Relaxed point defects in Ag2CdGeSeTe3 (P1)

Each is one defect in a periodic cell, named by the atoms that it adds and removes. Nearby atoms may have rearranged, and its site needn't be the most stable one. Unless it was free, the lattice is the bulk crystal's, which may come from another functional.

Ge in place of one Se atom (Ag12Cd6Ge7Se5Te18, charge -2), loosely relaxed in r2SCAN+rVV10:
48
Lattice="-9.4664 3.2093 6.0683 -9.4726 -3.1553 -6.1063 0.0359 -12.577 -0.0794" pbc="T T T"
Ag -9.483 -3.189 -6.024
Se -7.82 -7.82 -4.772
Ge -8.118 -14.157 -4.663
Te -11.302 -11.042 -4.658
Te -11.109 -4.872 -4.557
Ag -9.358 -12.432 -3.381
Cd -6.321 -9.363 -3.178
Ag -9.108 -6.205 -3.158
Cd -6.402 -2.824 -3.235
Cd -12.771 -9.189 -3.054
Cd -12.594 -2.93 -3.125
Te -7.962 -11.001 -1.567
Te -4.594 -7.855 -1.553
Te -10.797 -7.826 -1.601
Te -14.214 -4.578 -1.493
Te -4.525 -1.606 -1.504
Te -10.889 -1.478 -1.453
Te -14.257 -10.877 -1.432
Te -7.817 -4.599 -1.39
Ge -3.235 -9.505 -0.056
Ag -18.892 -6.387 -0.069
Ag -12.614 -6.393 -0.072
Ge -9.506 -9.508 -0.045
Ge -15.856 -3.189 -0.002
Ge -9.535 -3.206 -0.025
Ag -6.322 -0.118 -0.01
Ge -16.069 -9.614 0.086
Ag -6.373 -6.499 0.083
Ge -3.218 -3.216 0.058
Ag -12.765 -0.129 0.095
Se -10.99 -10.909 1.251
Se -4.643 -10.946 1.259
Se -10.965 -4.64 1.275
Se -4.713 -4.646 1.299
Te -14.339 -8.004 1.371
Te -8.063 -1.683 1.522
Te -8.059 -8.049 1.608
Te -14.387 -1.781 1.635
Ag -12.409 -9.353 2.809
Ag -6.034 -3.023 2.834
Ag -5.964 -9.379 2.87
Ag -12.316 -3.126 2.911
Cd -9.452 -5.977 2.997
Cd -9.52 0.259 2.984
Te -11.082 -7.696 4.529
Te -7.598 -4.627 4.528
Te -11.053 -1.428 4.637
Te -7.694 1.648 4.596

Ge in place of one Se atom (Ag12Cd6Ge7Se5Te18, charge -1, atomic moments summing to 0.6 μB), relaxed in r2SCAN+rVV10:
48
Lattice="-9.4664 3.2093 6.0683 -9.4726 -3.1553 -6.1063 0.0359 -12.577 -0.0794" pbc="T T T"
Ag -9.562 -3.193 -6.001
Se -7.841 -7.811 -4.773
Ge -8.073 -14.119 -4.686
Te -11.29 -11.035 -4.681
Te -11.16 -4.929 -4.523
Ag -9.42 -12.464 -3.333
Cd -6.325 -9.314 -3.181
Cd -6.403 -2.858 -3.233
Cd -12.759 -9.182 -3.086
Ag -9.115 -6.212 -3.134
Cd -12.622 -2.951 -3.12
Te -7.94 -10.983 -1.569
Te -10.805 -7.841 -1.585
Te -4.577 -7.851 -1.546
Te -14.233 -4.576 -1.466
Te -4.526 -1.598 -1.523
Te -14.232 -10.882 -1.449
Te -7.82 -4.593 -1.383
Te -10.906 -1.512 -1.45
Ge -9.527 -9.533 -0.058
Ag -18.876 -6.386 -0.098
Ag -12.618 -6.396 -0.057
Ge -16.009 -9.577 0.033
Ge -3.239 -9.509 -0.048
Ge -15.859 -3.175 0.026
Ge -9.525 -3.199 -0.007
Ge -3.228 -3.226 0.021
Ag -6.316 -0.124 -0.015
Ag -6.374 -6.501 0.068
Ag -12.756 -0.14 0.1
Se -10.986 -10.922 1.249
Se -4.646 -10.952 1.262
Se -10.958 -4.639 1.274
Se -4.713 -4.626 1.284
Te -14.349 -8.007 1.407
Te -8.062 -1.656 1.531
Te -8.057 -8.093 1.571
Te -14.367 -1.783 1.647
Ag -12.384 -9.35 2.804
Ag -6.029 -2.997 2.823
Ag -5.962 -9.382 2.868
Ag -12.306 -3.132 2.907
Cd -9.435 -6.003 2.958
Cd -9.503 0.295 3.025
Te -11.075 -7.69 4.532
Te -7.591 -4.631 4.49
Te -11.05 -1.427 4.625
Te -7.7 1.704 4.66

Ge in place of one Te atom (Ag12Cd6Ge7Se6Te17, charge -2), loosely relaxed in r2SCAN+rVV10:
48
Lattice="-9.4664 3.2093 6.0683 -9.4726 -3.1553 -6.1063 0.0359 -12.577 -0.0794" pbc="T T T"
Se -8.052 -14.153 -5.01
Se -7.907 -7.789 -4.728
Te -11.215 -11.181 -4.587
Te -11.325 -5.015 -4.608
Ag -9.268 -12.637 -3.248
Cd -6.354 -9.311 -3.204
Ag -9.228 -6.133 -3.151
Cd -6.462 -2.759 -3.247
Cd -12.691 -9.285 -3.02
Cd -12.603 -3.127 -3.008
Te -4.723 -13.361 -2.427
Te -4.53 -7.886 -1.568
Te -8.001 -10.879 -1.544
Te -10.862 -7.769 -1.5
Te -7.788 -4.538 -1.476
Te -14.244 -10.946 -1.352
Te -10.905 -1.551 -1.402
Te -14.15 -4.763 -1.216
Ag -6.177 -12.56 -0.197
Ge -3.658 -3.1 -0.168
Ge -9.555 -9.501 -0.029
Ge -3.217 -9.543 -0.032
Ag -6.251 -6.377 0.04
Ag -0.053 -6.412 -0.022
Ge -9.44 -3.188 0.027
Ag -0.134 -0.399 -0.037
Ge -15.865 -9.456 0.122
Ge -15.847 -3.242 0.071
Ag -12.697 -0.145 0.214
Ag -12.833 -6.853 0.295
Se -10.876 -4.669 1.248
Se -4.578 -10.986 1.346
Se -10.946 -10.876 1.351
Se -4.679 -4.722 1.448
Te -7.974 -8.025 1.485
Te -7.864 -1.627 1.453
Te -14.415 -1.77 1.702
Ge -14.605 -8.123 1.774
Ag -12.091 -8.661 2.207
Ag -5.97 -9.351 2.86
Ag -12.216 -3.125 2.866
Ag -5.995 -3.026 2.947
Cd -9.402 -6.048 2.979
Cd -9.507 0.104 3.013
Te -11.024 -7.74 4.577
Te -7.631 -4.646 4.609
Te -7.622 1.543 4.555
Te -11.159 -1.394 4.676

Ge in place of one Te atom (Ag12Cd6Ge7Se6Te17, charge -1, atomic moments summing to 0.6 μB), loosely relaxed in r2SCAN+rVV10:
48
Lattice="-9.4664 3.2093 6.0683 -9.4726 -3.1553 -6.1063 0.0359 -12.577 -0.0794" pbc="T T T"
Se -8.092 -14.177 -5.026
Se -7.881 -7.815 -4.725
Te -11.199 -11.187 -4.576
Te -11.271 -5.036 -4.608
Cd -6.495 -2.792 -3.268
Ag -9.265 -12.658 -3.244
Cd -6.272 -9.211 -3.161
Cd -12.686 -9.269 -3.054
Ag -9.247 -6.232 -3.093
Cd -12.563 -3.158 -3.012
Te -4.838 -13.306 -2.405
Te -7.984 -10.854 -1.604
Te -4.473 -7.839 -1.539
Te -7.797 -4.56 -1.482
Te -14.234 -10.92 -1.356
Te -10.955 -7.754 -1.402
Te -10.892 -1.56 -1.407
Te -14.16 -4.75 -1.215
Ge -3.595 -3.079 -0.187
Ag -6.242 -12.478 -0.11
Ag -0.177 -0.366 -0.079
Ge -9.529 -9.479 -0.036
Ge -3.208 -9.544 -0.014
Ag -6.253 -6.373 0.048
Ag -0.038 -6.434 -0.02
Ge -9.433 -3.195 0.021
Ge -15.934 -9.493 0.072
Ge -15.852 -3.22 0.073
Ag -12.7 -0.158 0.178
Ag -12.918 -6.778 0.384
Se -10.907 -10.907 1.297
Se -10.869 -4.659 1.259
Se -4.552 -10.995 1.367
Se -4.654 -4.697 1.405
Te -7.95 -8.031 1.494
Te -7.856 -1.648 1.462
Te -14.403 -1.76 1.702
Ge -14.662 -8.209 1.769
Ag -12.106 -8.753 2.176
Ag -12.192 -3.087 2.85
Ag -5.953 -9.373 2.88
Ag -5.962 -3.037 2.933
Cd -9.396 -6.051 2.971
Cd -9.488 0.093 3.013
Te -11.073 -7.736 4.523
Te -7.628 -4.635 4.582
Te -7.629 1.558 4.56
Te -11.129 -1.4 4.687

Ge in place of one Ag atom (Ag11Cd6Ge7Se6Te18, charge +3), loosely relaxed in r2SCAN+rVV10:
48
Lattice="-9.4664 3.2093 6.0683 -9.4726 -3.1553 -6.1063 0.0359 -12.577 -0.0794" pbc="T T T"
Ag -9.418 -9.51 -6.053
Ag -9.531 -3.281 -5.966
Se -7.97 -13.958 -4.684
Se -7.807 -7.768 -4.749
Te -11.136 -11.17 -4.598
Te -11.221 -4.941 -4.539
Cd -12.773 -3.004 -3.27
Ge -9.408 -12.606 -3.152
Cd -6.241 -9.226 -3.224
Ag -9.217 -6.241 -3.207
Cd -6.361 -2.993 -3.05
Cd -12.74 -9.181 -3.011
Te -7.971 -10.961 -1.585
Te -10.855 -7.791 -1.55
Te -14.346 -10.9 -1.472
Te -4.499 -7.836 -1.495
Te -10.948 -1.559 -1.546
Te -4.525 -1.575 -1.507
Te -7.909 -4.659 -1.437
Te -14.205 -4.561 -1.444
Ge -3.213 -9.628 -0.115
Ge -15.897 -9.322 -0.081
Ge -9.675 -9.504 -0.012
Ag -6.352 -6.459 0.031
Ag -12.638 -6.356 0.005
Ge -3.257 -3.265 0.021
Ge -15.869 -3.151 -0.024
Ge -9.43 -3.181 0.037
Ag -6.366 -0.162 -0.035
Ag -12.689 -0.029 0.014
Se -4.737 -10.914 1.198
Se -11.001 -4.516 1.235
Se -10.984 -10.993 1.287
Se -4.686 -4.701 1.307
Te -8.077 -8.075 1.482
Te -14.293 -8.021 1.5
Te -14.346 -1.658 1.499
Te -7.99 -1.681 1.593
Ag -6.057 -9.382 2.822
Ag -12.31 -9.404 2.85
Cd -9.508 -5.994 2.855
Ag -12.406 -3.048 2.871
Ag -5.938 -3.05 2.863
Cd -9.509 0.216 3.096
Te -10.981 -7.748 4.533
Te -7.707 -4.554 4.474
Te -7.72 1.711 4.637
Te -11.088 -1.483 4.664

Ge in place of one Ag atom (Ag11Cd6Ge7Se6Te18, charge +1), loosely relaxed in r2SCAN+rVV10:
48
Lattice="-9.4664 3.2093 6.0683 -9.4726 -3.1553 -6.1063 0.0359 -12.577 -0.0794" pbc="T T T"
Ag -9.515 -9.569 -6.068
Ge -9.505 -3.188 -5.594
Se -7.633 -13.933 -4.88
Se -7.866 -7.793 -4.769
Te -11.173 -11.209 -4.569
Te -11.432 -5.044 -4.579
Ag -9.172 -12.597 -3.272
Ag -9.262 -6.194 -3.271
Cd -12.68 -9.241 -3.199
Cd -6.341 -9.246 -3.144
Cd -12.705 -2.94 -3.087
Cd -6.367 -2.939 -3.12
Te -4.465 -7.893 -1.553
Te -10.878 -7.795 -1.62
Te -14.19 -10.9 -1.522
Te -7.928 -10.904 -1.529
Te -14.311 -4.562 -1.463
Te -7.924 -4.628 -1.5
Te -10.849 -1.561 -1.538
Te -4.599 -1.531 -1.507
Ge -9.585 -9.486 -0.109
Ge -15.669 -9.311 -0.092
Ag -6.374 -6.501 -0.072
Ge -3.43 -3.345 -0.063
Ge -3.233 -9.539 0.044
Ag -12.559 -6.266 -0.033
Ge -9.526 -3.206 -0.005
Ge -15.917 -3.146 0.028
Ag -12.669 -0.159 0.003
Ag -6.384 -0.082 0.037
Se -11.012 -10.913 1.186
Se -4.711 -10.924 1.318
Se -4.823 -4.728 1.296
Se -10.918 -4.631 1.335
Te -8.066 -8.046 1.46
Te -14.189 -7.88 1.499
Te -8.064 -1.681 1.546
Te -14.365 -1.711 1.555
Ag -12.339 -3.073 2.843
Ag -12.304 -9.409 2.856
Ag -6.118 -9.362 2.893
Ag -6.067 -3.058 2.858
Cd -9.414 -6.102 2.985
Cd -9.611 0.247 2.964
Te -7.67 -4.582 4.557
Te -11.117 -1.449 4.632
Te -11 -7.837 4.69
Te -7.901 1.733 4.701

Ge in place of one Ag atom (Ag11Cd6Ge7Se6Te18, charge +2, atomic moments summing to 0.7 μB), loosely relaxed in r2SCAN+rVV10:
48
Lattice="-9.4664 3.2093 6.0683 -9.4726 -3.1553 -6.1063 0.0359 -12.577 -0.0794" pbc="T T T"
Ag -9.434 -9.545 -6.064
Ag -9.532 -3.3 -6.007
Se -7.843 -14.068 -4.807
Se -7.828 -7.782 -4.765
Te -11.213 -11.147 -4.614
Te -11.218 -4.928 -4.54
Ge -9.353 -12.62 -3.199
Cd -6.288 -9.249 -3.211
Ag -9.208 -6.236 -3.21
Cd -12.753 -2.994 -3.221
Cd -12.719 -9.156 -3.068
Cd -6.352 -2.991 -3.059
Te -10.845 -7.784 -1.551
Te -14.278 -10.899 -1.52
Te -7.958 -10.9 -1.51
Te -4.531 -7.843 -1.526
Te -10.975 -1.552 -1.492
Te -4.534 -1.554 -1.51
Te -14.215 -4.583 -1.438
Te -7.925 -4.636 -1.435
Ge -3.238 -9.585 -0.089
Ge -15.854 -9.393 -0.094
Ge -9.628 -9.467 0.005
Ag -12.637 -6.374 0.012
Ag -6.35 -6.444 0.017
Ge -15.876 -3.165 -0.023
Ge -9.497 -3.191 0.031
Ge -3.254 -3.24 0.007
Ag -6.386 -0.163 -0.023
Ag -12.711 -0.017 0.066
Se -4.72 -10.932 1.212
Se -10.975 -10.952 1.287
Se -4.695 -4.66 1.289
Se -11.009 -4.558 1.274
Te -14.306 -8.025 1.497
Te -8.062 -8.025 1.518
Te -14.364 -1.691 1.526
Te -8.027 -1.705 1.579
Ag -6.051 -9.39 2.817
Ag -12.307 -9.377 2.856
Cd -9.505 -5.996 2.91
Ag -12.394 -3.045 2.882
Ag -5.97 -3.043 2.866
Cd -9.51 0.221 3.058
Te -7.678 -4.586 4.501
Te -11.008 -7.725 4.567
Te -7.71 1.685 4.61
Te -11.08 -1.463 4.656

Ge in place of one Cd atom (Ag12Cd5Ge7Se6Te18, charge +2), relaxed in r2SCAN+rVV10:
48
Lattice="-9.4664 3.2093 6.0683 -9.4726 -3.1553 -6.1063 0.0359 -12.577 -0.0794" pbc="T T T"
Ag -9.534 -9.615 -6.055
Ag -9.505 -3.33 -5.955
Se -7.915 -7.781 -4.773
Se -7.683 -14.245 -4.673
Te -11.18 -11.266 -4.556
Te -11.362 -4.86 -4.566
Ag -9.27 -6.143 -3.286
Ag -9.173 -12.647 -3.205
Cd -12.602 -9.235 -3.185
Cd -6.39 -9.216 -3.137
Ge -6.357 -3.064 -3.089
Cd -12.795 -2.896 -3.076
Te -4.489 -7.85 -1.599
Te -10.846 -7.752 -1.593
Te -4.651 -1.622 -1.621
Te -14.177 -10.922 -1.538
Te -7.927 -10.907 -1.517
Te -7.906 -4.557 -1.533
Te -10.94 -1.503 -1.478
Te -14.275 -4.565 -1.364
Ge -9.548 -9.454 -0.09
Ag -6.285 -6.381 -0.086
Ge -15.75 -9.497 -0.05
Ge -3.231 -9.529 -0.042
Ag -12.633 -6.391 -0.002
Ge -3.286 -3.299 0.003
Ge -15.999 -3.155 -0.025
Ge -9.571 -3.104 0.035
Ag -6.375 -0.139 -0.004
Ag -12.688 -0.061 0.117
Se -10.963 -10.859 1.244
Se -4.719 -10.923 1.219
Se -4.726 -4.652 1.333
Se -10.969 -4.599 1.271
Te -8.021 -7.931 1.407
Te -14.349 -7.963 1.513
Te -14.428 -1.656 1.606
Te -8.007 -1.719 1.594
Ag -12.362 -9.323 2.826
Ag -6.058 -9.301 2.765
Cd -9.536 -6.099 2.947
Ag -12.299 -3.027 2.872
Ag -6.064 -3.128 3.003
Cd -9.497 0.295 2.963
Te -11.041 -7.787 4.639
Te -7.724 -4.721 4.613
Te -11.035 -1.405 4.637
Te -7.716 1.736 4.57

Ge in place of one Cd atom (Ag12Cd5Ge7Se6Te18, charge +1, atomic moments summing to 0.7 μB), relaxed in r2SCAN+rVV10:
48
Lattice="-9.4664 3.2093 6.0683 -9.4726 -3.1553 -6.1063 0.0359 -12.577 -0.0794" pbc="T T T"
Ag -9.527 -9.607 -6.064
Ag -9.513 -3.326 -6.009
Se -7.781 -14.125 -4.829
Se -7.892 -7.787 -4.777
Te -11.19 -11.245 -4.566
Te -11.28 -4.861 -4.523
Ag -9.175 -12.616 -3.223
Cd -12.616 -9.236 -3.169
Ag -9.222 -6.165 -3.237
Cd -6.377 -9.227 -3.147
Ge -6.426 -3.005 -3.102
Cd -12.761 -2.898 -3.081
Te -4.506 -7.85 -1.579
Te -10.841 -7.777 -1.578
Te -4.598 -1.622 -1.553
Te -14.199 -10.89 -1.519
Te -7.922 -10.906 -1.508
Te -10.91 -1.514 -1.485
Te -14.26 -4.594 -1.413
Te -7.898 -4.622 -1.432
Ge -15.828 -9.451 -0.096
Ge -9.554 -9.474 -0.07
Ge -3.237 -9.528 -0.037
Ag -12.637 -6.401 0.002
Ag -6.274 -6.435 -0.009
Ge -15.934 -3.174 -0.013
Ge -9.574 -3.162 0.023
Ge -3.244 -3.245 0.028
Ag -6.372 -0.142 -0.004
Ag -12.702 -0.082 0.097
Se -10.978 -10.885 1.249
Se -4.712 -10.926 1.236
Se -11.007 -4.599 1.292
Se -4.683 -4.642 1.321
Te -14.368 -7.979 1.49
Te -8.044 -7.978 1.466
Te -14.421 -1.679 1.609
Te -8.045 -1.713 1.566
Ag -12.38 -9.346 2.82
Ag -6.037 -9.311 2.799
Ag -6.05 -3.093 2.911
Ag -12.319 -3.017 2.896
Cd -9.545 -6.085 2.95
Cd -9.496 0.286 2.975
Te -7.725 -4.643 4.534
Te -11.07 -7.772 4.611
Te -7.69 1.699 4.578
Te -11.035 -1.395 4.65
